Relaxed structures: I41/amd YSi2(001) on R-3m PdCoO2(01-15)

5 cells of YSi2(001) on 4 of PdCoO2(01-15), with [1-10] along [2-1-10]; the film is strained by +2.7% and +0.8% in the plane and −2.6% along its normal. The learned potential PET-MAD placed the film on the substrate, for up to three pairs of terminations. DFT then relaxed up to 6 Å on each side of the interface, with the rest of the substrate held and the rest of the film rigid, and the same atoms of each slab alone.

The interface (24 Co, 48 O, 24 Pd, 40 Si and 20 Y atoms), relaxed in r2SCAN+rVV10:
156
Lattice="5.634 0 0 -2.817 14.3529 0 0 0 38.4" pbc="T T F"
O 1.407 4.764 6.618
O 4.224 4.764 6.618
O -0.002 11.941 6.618
O 2.815 11.941 6.618
Co -0.001 5.932 6.837
Co 2.816 5.932 6.837
Co -1.41 13.109 6.837
Co 1.407 13.109 6.837
O 1.408 7.172 6.865
O 4.225 7.172 6.865
O -0.001 14.348 6.865
O 2.816 14.348 6.865
Pd 1.407 3.2 7.785
Pd 4.224 3.2 7.785
Pd -0.002 10.377 7.785
Pd 2.815 10.377 7.785
O 0 6.178 8.647
O 2.817 6.178 8.647
O -1.409 13.355 8.647
O 1.408 13.355 8.647
Co -0.001 0.242 8.721
Co 2.816 0.242 8.721
Co -1.41 7.418 8.721
Co 1.407 7.418 8.721
O 1.408 1.494 8.851
O 4.225 1.494 8.851
O 0 8.671 8.851
O 2.817 8.671 8.851
Pd -0.001 4.53 9.768
Pd 2.816 4.53 9.768
Pd -1.409 11.706 9.768
Pd 1.408 11.706 9.768
O 0 0.392 10.626
O 2.817 0.392 10.626
O -1.408 7.569 10.626
O 1.409 7.569 10.626
Co 1.408 1.629 10.747
Co 4.225 1.629 10.747
Co -0.001 8.806 10.747
Co 2.816 8.806 10.747
O 0 2.883 10.883
O 2.817 2.883 10.883
O -1.408 10.06 10.883
O 1.409 10.06 10.883
Pd 1.409 5.927 11.755
Pd 4.226 5.927 11.755
Pd 0 13.103 11.755
Pd 2.817 13.103 11.755
O 1.412 1.78 12.641
O 4.229 1.784 12.64
O 0.006 8.946 12.635
O 2.823 8.946 12.635
Co 0.007 3.036 12.766
Co 2.822 3.038 12.764
Co -1.404 10.197 12.767
Co 1.413 10.202 12.761
O 1.414 4.293 12.897
O 4.233 4.29 12.883
O 0.001 11.453 12.889
O 2.824 11.453 12.883
Pd 4.219 0.124 13.743
Pd 1.405 0.127 13.759
Pd 0.023 7.296 13.757
Pd 2.837 7.293 13.75
O 2.832 3.191 14.644
O 1.419 10.337 14.64
O 0.013 3.19 14.651
O -1.401 10.314 14.659
Co 1.431 4.446 14.808
Co 4.251 4.452 14.772
Co 0 11.595 14.786
Co 2.821 11.598 14.774
O 0.035 5.702 14.946
O 2.838 5.692 14.926
O -1.402 12.847 14.909
O 1.4 12.841 14.871
Pd -0.033 1.529 15.747
Pd 2.782 1.503 15.711
Pd 1.468 8.63 15.688
Pd -1.354 8.602 15.756
O 4.266 4.541 16.628
O 2.815 11.719 16.645
O 1.459 4.533 16.698
O -0.002 11.72 16.678
Co -1.425 12.944 16.845
Co 1.404 12.946 16.845
Co 0.036 5.737 16.927
Co 2.896 5.763 16.89
O 2.801 14.229 16.92
O 1.474 7.025 17.041
O -0.029 14.253 16.986
O -1.347 7.032 17.078
Pd 0.222 9.825 17.703
Pd 2.931 9.864 17.733
Pd 3.897 2.739 17.797
Pd 1.138 2.684 17.968
Si 2.64 0.874 18.408
Si 1.603 8.075 18.374
Si 2.528 13.944 18.601
Si -0.748 4.558 18.972
Y -1.207 7.557 19.229
Si -1.155 10.861 19.228
Y 2.043 4.623 20.1
Y 1.712 10.548 20.313
Y 4.818 1.83 20.398
Y -0.932 13.341 20.505
Si 1.699 7.484 20.696
Si 1.974 1.878 21.304
Si -0.836 4.86 21.327
Si 1.887 13.296 21.331
Si -1.051 10.226 21.458
Si 3.26 6.373 22.336
Si 0.584 3.351 22.535
Si 0.59 8.841 22.464
Si 3.369 0.444 22.579
Si -2.33 11.87 22.577
Y 0.543 0.429 23.739
Y 3.375 3.347 23.689
Y 0.557 6.169 23.695
Y 3.327 8.985 23.782
Y 0.508 11.857 23.755
Si 3.35 0.415 24.853
Si 0.533 3.286 24.853
Si 3.35 6.157 24.853
Si 0.533 9.027 24.853
Si -2.284 11.898 24.853
Si 4.76 1.851 26.045
Si 1.943 4.722 26.045
Si -0.874 7.592 26.045
Si 1.943 10.463 26.045
Si -0.874 13.333 26.045
Y 1.942 1.848 27.161
Y -0.875 4.718 27.161
Y 1.942 7.589 27.161
Y -0.875 10.459 27.161
Y 1.942 13.33 27.161
Si 4.761 1.844 28.338
Si 1.944 4.715 28.338
Si -0.873 7.585 28.338
Si 1.944 10.456 28.338
Si -0.873 13.327 28.338
Si 0.541 0.416 29.546
Si 3.358 3.286 29.546
Si 0.541 6.157 29.546
Si 3.358 9.027 29.546
Si 0.541 11.898 29.546
Y 3.352 0.417 30.749
Y 0.535 3.288 30.749
Y 3.352 6.159 30.749
Y 0.535 9.029 30.749
Y -2.282 11.9 30.749
Si 0.53 0.419 31.824
Si 3.348 3.289 31.824
Si 0.531 6.16 31.824
Si 3.348 9.03 31.824
Si 0.531 11.901 31.824

The strained slab of I41/amd YSi2(001) alone (40 Si and 20 Y atoms), relaxed in r2SCAN+rVV10:
60
Lattice="5.634 0 0 -2.817 14.3529 0 0 0 25.92" pbc="T T F"
Si 2.028 1.797 6.64
Si -0.789 4.667 6.64
Si 2.028 7.538 6.64
Si -0.789 10.408 6.64
Si 2.028 13.279 6.64
Y 4.845 1.796 7.745
Y 2.028 4.667 7.745
Y -0.789 7.538 7.745
Y 2.028 10.408 7.745
Y -0.789 13.279 7.745
Si 2.029 1.796 8.902
Si -0.788 4.667 8.902
Si 2.029 7.537 8.902
Si -0.788 10.408 8.902
Si 2.029 13.278 8.902
Si 3.437 0.36 10.082
Si 0.62 3.23 10.082
Si 3.437 6.101 10.082
Si 0.62 8.972 10.082
Si -2.197 11.842 10.082
Y 0.62 0.361 11.267
Y 3.436 3.232 11.267
Y 0.62 6.102 11.267
Y 3.437 8.973 11.267
Y 0.62 11.843 11.267
Si 3.437 0.361 12.361
Si 0.619 3.232 12.361
Si 3.437 6.103 12.361
Si 0.619 8.973 12.361
Si -2.198 11.844 12.361
Si 4.846 1.797 13.554
Si 2.029 4.668 13.554
Si -0.788 7.538 13.554
Si 2.029 10.409 13.554
Si -0.788 13.279 13.554
Y 2.029 1.794 14.669
Y -0.788 4.664 14.669
Y 2.029 7.535 14.669
Y -0.788 10.405 14.669
Y 2.029 13.276 14.669
Si 4.847 1.79 15.846
Si 2.03 4.661 15.846
Si -0.787 7.531 15.846
Si 2.03 10.402 15.846
Si -0.787 13.273 15.846
Si 0.628 0.362 17.054
Si 3.445 3.232 17.054
Si 0.628 6.103 17.054
Si 3.445 8.973 17.054
Si 0.628 11.844 17.054
Y 3.439 0.363 18.257
Y 0.622 3.234 18.257
Y 3.439 6.104 18.257
Y 0.622 8.975 18.257
Y -2.196 11.846 18.257
Si 0.617 0.365 19.332
Si 3.434 3.235 19.332
Si 0.617 6.106 19.332
Si 3.434 8.976 19.332
Si 0.617 11.847 19.332

The interface (24 Co, 48 O, 24 Pd, 40 Si and 20 Y atoms), relaxed in r2SCAN+rVV10:
156
Lattice="5.634 0 0 -2.817 14.3529 0 0 0 38.4" pbc="T T F"
Pd 1.414 3.227 6.628
Pd 4.231 3.227 6.628
Pd 0.006 10.404 6.628
Pd 2.823 10.404 6.628
O -0.002 6.143 7.303
O 2.815 6.143 7.303
O -1.411 13.319 7.303
O 1.406 13.319 7.303
Co -0.001 0.137 7.51
Co 2.816 0.137 7.51
Co -1.409 7.313 7.51
Co 1.408 7.313 7.51
O 1.407 1.421 7.565
O 4.224 1.421 7.565
O -0.001 8.598 7.565
O 2.816 8.598 7.565
Pd -0.001 4.577 8.514
Pd 2.816 4.577 8.514
Pd -1.409 11.754 8.514
Pd 1.408 11.754 8.514
O -0.001 0.373 9.347
O 2.816 0.373 9.347
O -1.409 7.55 9.347
O 1.408 7.55 9.347
Co 1.407 1.625 9.464
Co 4.224 1.625 9.464
Co -0.002 8.802 9.464
Co 2.815 8.802 9.464
O -0.001 2.878 9.601
O 2.816 2.878 9.601
O -1.409 10.055 9.601
O 1.408 10.055 9.601
Pd 1.409 5.912 10.492
Pd 4.226 5.912 10.492
Pd 0 13.089 10.492
Pd 2.817 13.089 10.492
O 1.409 1.768 11.349
O 4.226 1.768 11.349
O 0 8.944 11.349
O 2.817 8.944 11.349
Co -0.001 3.014 11.486
Co 2.816 3.014 11.486
Co -1.41 10.191 11.486
Co 1.407 10.191 11.486
O 1.408 4.268 11.611
O 4.225 4.268 11.611
O 0 11.445 11.611
O 2.817 11.445 11.611
Pd 1.409 0.133 12.49
Pd 4.225 0.133 12.49
Pd 0 7.309 12.49
Pd 2.817 7.309 12.49
O -0.014 3.167 13.376
O 2.804 3.162 13.375
O -1.4 10.335 13.367
O 1.417 10.333 13.373
Co 1.389 4.413 13.507
Co 4.207 4.424 13.492
Co 0.015 11.58 13.493
Co 2.829 11.587 13.486
O -0.013 5.679 13.626
O 2.789 5.681 13.632
O -1.39 12.84 13.614
O 1.419 12.841 13.619
Pd 0.027 1.508 14.498
Pd 2.82 1.498 14.494
Pd -1.439 8.685 14.489
Pd 1.387 8.696 14.525
O 1.356 4.557 15.409
O 4.187 4.602 15.359
O 0.042 11.703 15.385
O 2.845 11.729 15.359
Co -0.053 5.844 15.494
Co 2.754 5.838 15.501
Co -1.369 12.961 15.479
Co 1.448 12.972 15.496
O 4.147 7.087 15.646
O -2.751 14.205 15.608
O 0.019 14.205 15.628
O 1.366 7.084 15.689
Pd 4.263 2.949 16.466
Pd 2.81 10.084 16.545
Pd 0 10.07 16.609
Pd 1.428 2.906 16.669
O -0.132 5.885 17.388
O -1.356 12.939 17.438
O 1.492 13.02 17.393
O 4.314 1.207 17.501
O 2.73 5.775 17.484
Co -2.743 14.305 17.576
Co 0.108 14.301 17.581
Co 1.244 7.115 17.725
Co 4.118 7.146 17.688
O -0.11 8.404 17.83
O 1.51 1.17 17.852
Si 2.932 4.127 18.025
O 2.655 8.352 17.973
Si -1.302 11.348 18.139
Si 2.596 9.748 18.98
Si -0.299 5.836 19.12
Si 4.444 1.018 19.208
Y 1.49 12.406 19.499
Y 1.637 0.688 20.048
Y -0.377 8.885 19.968
Y 2.329 6.233 20.381
Y 4.826 3.468 20.525
Si -1.219 11.935 20.494
Si 2.048 3.354 21.247
Si 2.169 9.293 21.313
Si 4.739 0.325 21.528
Si -0.6 6.334 21.517
Si 0.414 10.905 22.138
Si 3.559 7.83 22.546
Si -2.095 13.249 22.464
Si 3.382 1.911 22.58
Si 0.793 4.814 22.596
Y 0.643 1.906 23.748
Y 3.526 10.579 23.738
Y 3.536 4.83 23.765
Y 0.737 7.759 23.76
Y 0.655 13.373 23.785
Si 3.51 1.948 24.87
Si 0.693 4.818 24.87
Si 3.51 7.689 24.87
Si 0.693 10.559 24.87
Si -2.124 13.43 24.87
Si 2.103 0.513 26.063
Si 4.92 3.383 26.063
Si 2.103 6.254 26.063
Si -0.714 9.124 26.063
Si 2.103 11.995 26.063
Y 4.919 0.509 27.178
Y 2.102 3.38 27.178
Y -0.715 6.25 27.178
Y 2.102 9.121 27.178
Y -0.715 11.991 27.178
Si 2.104 0.506 28.355
Si 4.921 3.376 28.355
Si 2.104 6.247 28.355
Si -0.713 9.118 28.355
Si 2.104 11.988 28.355
Si 0.701 1.948 29.563
Si 3.518 4.818 29.563
Si 0.701 7.689 29.563
Si 3.518 10.56 29.563
Si 0.701 13.43 29.563
Y 3.512 1.95 30.766
Y 0.695 4.82 30.766
Y 3.512 7.691 30.766
Y 0.695 10.561 30.766
Y -2.122 13.432 30.766
Si 0.691 1.951 31.841
Si 3.508 4.822 31.841
Si 0.691 7.692 31.841
Si 3.508 10.563 31.841
Si 0.691 13.433 31.841
